Relaxed structures: P-4m2 Si3Ge(112) [diamond structure (110)] on Pm-3m KHgF3(110)

2 cells of Si3Ge(112) on 3 of KHgF3(110), with [11-1] along [1-11]; the film is strained by +1.0% and +0.7% in the plane and −0.4% along its normal. The learned potential PET-MAD placed the film on the substrate, for up to three pairs of terminations. DFT then relaxed up to 6 Å on each side of the interface, with the rest of the substrate held and the rest of the film rigid, and the same atoms of each slab alone.

The interface (F63Ge24H8Hg21K21Si72), relaxed in r2SCAN+rVV10:
209
Lattice="4.5102 6.3784 0 -9.0205 6.3784 0 0 0 60.48" pbc="T T F"
F -2.282 4.516 7.86
F 2.228 4.516 7.86
F -2.282 10.895 7.86
Hg -2.282 2.753 8.944
Hg -6.792 9.131 8.944
Hg -2.282 9.131 8.944
K -4.527 5.486 9.09
K -0.016 5.486 9.09
K -4.527 11.865 9.09
F -0.026 2.789 9.643
F -6.788 7.105 9.555
F -2.278 7.105 9.555
F 2.233 7.105 9.555
F -4.536 9.168 9.643
F -0.026 9.168 9.643
F -2.301 4.4 10.759
F 2.209 4.4 10.759
F -2.301 10.779 10.759
Hg -6.777 6.397 11.807
Hg -2.266 6.397 11.807
Hg 2.244 6.397 11.807
F -0.013 0.139 12.05
F -4.523 6.517 12.05
F -0.013 6.517 12.05
K -4.532 3.283 12.214
K -0.022 3.283 12.214
K -4.532 9.661 12.214
F -2.255 1.595 13.463
F -6.765 4.784 13.463
F -2.255 4.784 13.463
F 2.255 4.784 13.463
F -6.765 7.973 13.463
F -2.255 7.973 13.463
K 0 0 15.058
F -4.51 3.189 15.058
Hg -2.255 3.189 15.058
F 0 3.189 15.058
Hg 2.255 3.189 15.058
K -4.51 6.378 15.058
K 0 6.378 15.058
F -4.51 9.568 15.058
Hg -2.255 9.568 15.058
F -2.255 1.595 16.653
F -6.765 4.784 16.653
F -2.255 4.784 16.653
F 2.255 4.784 16.653
F -6.765 7.973 16.653
F -2.255 7.973 16.653
F 0 0 18.247
K -4.51 3.189 18.247
K 0 3.189 18.247
Hg -6.765 6.378 18.247
F -4.51 6.378 18.247
Hg -2.255 6.378 18.247
F 0 6.378 18.247
Hg 2.255 6.378 18.247
K -4.51 9.568 18.247
F -2.255 1.595 19.842
F -6.765 4.784 19.842
F -2.255 4.784 19.842
F 2.255 4.784 19.842
F -6.765 7.973 19.842
F -2.255 7.973 19.842
K 0 0 21.437
F -4.51 3.189 21.437
Hg -2.255 3.189 21.437
F 0 3.189 21.437
Hg 2.255 3.189 21.437
K -4.51 6.378 21.437
K 0 6.378 21.437
F -4.51 9.568 21.437
Hg -2.255 9.568 21.437
F -2.255 1.595 23.031
F -6.765 4.784 23.031
F -2.255 4.784 23.031
F 2.255 4.784 23.031
F -6.765 7.973 23.031
F -2.255 7.973 23.031
F -4.549 6.62 24.225
K -4.334 9.427 24.175
K -4.57 3.586 24.27
F -0.034 6.176 24.338
F -4.449 12.103 24.345
K 0.052 3.319 24.394
Hg 2.35 6.312 24.583
Hg -6.819 6.405 24.605
Hg -2.23 6.401 24.766
F -2.804 8.158 26.135
F 2.241 4.442 26.236
F -6.547 4.91 26.263
F -3.374 5.026 26.257
F 2.851 7.547 26.256
F -7.37 7.988 26.255
F -0.016 8.774 26.495
F -0.769 4.238 26.625
K 0.556 6.383 26.964
K -4.935 6.992 26.955
K -4.474 12.005 27.048
Hg 1.107 3.11 27.873
Hg -2.714 3.717 27.894
Hg -1.521 9.372 27.933
F -5.086 9.527 28.814
F 2.838 6.108 28.889
F -7.265 6.496 28.894
F -0.837 6.524 29.062
Si -2.143 2.764 30.046
Ge -4.205 6.597 29.972
Ge 0.125 3.56 30.13
Si -4.405 8.989 30.23
Si -2.255 9.953 30.167
Si -6.501 5.933 30.251
Si 0.009 5.95 30.349
Si 2.224 6.788 30.25
Ge -3.288 3.563 32.027
Si -1.038 9.105 32.019
Si 1.239 2.766 32.095
Si 3.451 5.925 32.075
Si -3.346 5.97 32.093
Ge -7.813 6.747 32.066
Si -5.564 9.926 32.06
Si -1.123 6.747 32.207
Si -2.174 2.77 34.005
Si 0.066 3.548 33.999
Si 0.081 5.915 34.034
Si -6.688 5.958 34.029
Si -4.454 6.735 34.015
Ge 2.329 6.75 34.023
Si -4.438 9.112 33.984
Ge -2.17 9.932 33.989
Si 1.182 2.737 35.925
Si -3.311 3.554 35.937
Si -3.328 5.926 35.925
Si -7.821 6.743 35.937
Ge -1.064 6.736 35.948
Ge -5.575 9.925 35.948
Si 3.477 5.949 35.96
Si -1.033 9.139 35.96
Si -2.195 2.744 37.855
Ge 0.069 3.554 37.879
Si -6.705 5.933 37.855
Si 0.1 5.957 37.891
Ge -4.442 6.743 37.879
Si 2.332 6.75 37.868
Si -4.41 9.146 37.891
Si -2.178 9.94 37.868
Si 1.233 2.775 39.821
Ge -3.309 3.561 39.809
Si 3.448 5.941 39.786
Si -3.277 5.964 39.821
Ge -7.819 6.75 39.809
Si -1.045 6.758 39.798
Si -1.062 9.13 39.786
Si -5.555 9.947 39.798
Si 0.088 3.576 41.729
Si 0.071 5.948 41.716
Si -4.423 6.765 41.729
Ge 2.334 6.758 41.74
Si -4.44 9.137 41.716
Ge -2.176 9.947 41.74
Si -2.144 2.783 41.752
Si -6.655 5.972 41.752
Si 1.203 2.767 43.647
Si -3.307 5.956 43.647
Si -3.29 3.584 43.659
Si 3.498 5.979 43.682
Si -7.8 6.773 43.659
Ge -1.043 6.765 43.67
Si -1.012 9.169 43.682
Ge -5.553 9.955 43.67
Si -2.174 2.774 45.577
Ge 0.09 3.584 45.601
Si -6.684 5.963 45.577
Si 0.121 5.987 45.613
Ge -4.421 6.773 45.601
Si 2.353 6.78 45.59
Si -4.389 9.176 45.613
Si -2.157 9.97 45.59
Si 1.249 2.799 47.542
Ge -3.299 3.583 47.527
Si -3.261 5.988 47.542
Si 3.462 5.951 47.498
Ge -7.809 6.772 47.527
Si -1.03 6.772 47.516
Si -1.048 9.14 47.498
Si -5.54 9.962 47.516
Si 0.089 3.588 49.433
Si 0.083 5.951 49.427
Si -4.421 6.777 49.433
Si -4.427 9.141 49.427
Si -2.132 2.789 49.462
Si -6.642 5.978 49.462
Ge 2.344 6.766 49.455
Ge -2.166 9.955 49.455
Si 1.206 2.764 51.328
Si -3.294 3.602 51.334
Si -3.304 5.953 51.328
Si -7.804 6.791 51.334
Ge -1.064 6.769 51.346
Ge -5.574 9.958 51.346
Si 3.53 5.96 51.362
Si -0.98 9.149 51.362
H -2.595 3.142 52.574
H 0.508 3.246 52.561
H -0.353 6.234 52.6
H -7.105 6.331 52.574
H -4.002 6.435 52.561
H 2.831 6.457 52.585
H -4.863 9.423 52.6
H -1.679 9.646 52.585

The strained slab of P-4m2 Si3Ge(112) [diamond structure (110)] alone (Ge24H8Si72), relaxed in r2SCAN+rVV10:
104
Lattice="4.5102 6.3784 0 -9.0205 6.3784 0 0 0 36" pbc="T T F"
Ge 0.306 3.414 6.646
Ge -4.204 6.603 6.646
Si 2.387 6.67 6.909
Si -2.124 9.859 6.908
Si -1.779 2.531 7.475
Si -6.289 5.72 7.475
Si 0.364 5.665 7.502
Si -4.146 8.855 7.502
Si 3.48 5.891 8.844
Si -1.03 9.08 8.844
Si 1.165 2.801 8.884
Ge -3.314 3.588 8.901
Si -3.345 5.99 8.884
Si -1.104 6.727 8.934
Ge -7.824 6.777 8.901
Si -5.614 9.916 8.934
Si 0.079 3.535 10.838
Si 0.089 5.902 10.831
Si -4.431 6.724 10.839
Ge 2.364 6.71 10.821
Si -4.421 9.091 10.831
Ge -2.146 9.899 10.821
Si -2.15 2.743 10.862
Si -6.661 5.932 10.862
Si 1.196 2.72 12.76
Si -3.297 3.537 12.773
Si -3.314 5.909 12.76
Si 3.491 5.933 12.795
Si -7.808 6.726 12.773
Ge -1.051 6.719 12.783
Si -1.019 9.122 12.795
Ge -5.561 9.908 12.783
Si -2.182 2.727 14.69
Ge 0.082 3.537 14.714
Si -6.692 5.917 14.69
Si 0.113 5.94 14.726
Ge -4.428 6.726 14.714
Si 2.346 6.734 14.703
Si -4.397 9.13 14.726
Si -2.165 9.923 14.703
Ge -3.295 3.545 16.644
Si 3.461 5.924 16.621
Ge -7.806 6.734 16.644
Si -1.032 6.741 16.634
Si -1.049 9.113 16.621
Si -5.542 9.93 16.634
Si 1.246 2.759 16.657
Si -3.264 5.948 16.657
Si -2.131 2.766 18.587
Si 0.101 3.559 18.564
Si 0.084 5.931 18.551
Si -6.641 5.955 18.587
Si -4.409 6.749 18.564
Ge 2.348 6.741 18.575
Si -4.426 9.121 18.551
Ge -2.162 9.931 18.575
Si 1.217 2.75 20.482
Si -3.276 3.567 20.495
Si -3.293 5.939 20.482
Si 3.512 5.963 20.518
Ge -1.03 6.749 20.505
Si -7.786 6.756 20.495
Si -0.998 9.152 20.518
Ge -5.54 9.938 20.505
Si -2.16 2.757 22.412
Ge 0.103 3.567 22.436
Si -6.671 5.947 22.412
Si 0.135 5.97 22.448
Ge -4.407 6.756 22.436
Si 2.367 6.763 22.425
Si -4.376 9.159 22.448
Si -2.143 9.953 22.425
Si 3.476 5.934 24.333
Si -1.035 9.124 24.333
Si 1.262 2.783 24.378
Ge -3.285 3.567 24.362
Si -3.248 5.972 24.378
Ge -7.795 6.756 24.362
Si -1.016 6.756 24.351
Si -5.526 9.945 24.351
Si -2.119 2.772 26.297
Si 0.103 3.571 26.268
Si 0.097 5.935 26.262
Si -6.629 5.962 26.297
Ge 2.357 6.749 26.29
Si -4.408 6.76 26.268
Si -4.413 9.124 26.262
Ge -2.153 9.938 26.29
Si 1.219 2.748 28.163
Si -3.281 3.585 28.169
Si -3.291 5.937 28.163
Si 3.543 5.943 28.197
Si -7.791 6.774 28.169
Ge -1.051 6.752 28.181
Si -0.967 9.132 28.197
Ge -5.561 9.941 28.181
H -2.582 3.125 29.409
H 0.522 3.229 29.396
H -0.339 6.217 29.435
H -7.092 6.314 29.409
H -3.988 6.418 29.396
H 2.845 6.44 29.42
H -4.849 9.407 29.435
H -1.666 9.63 29.42
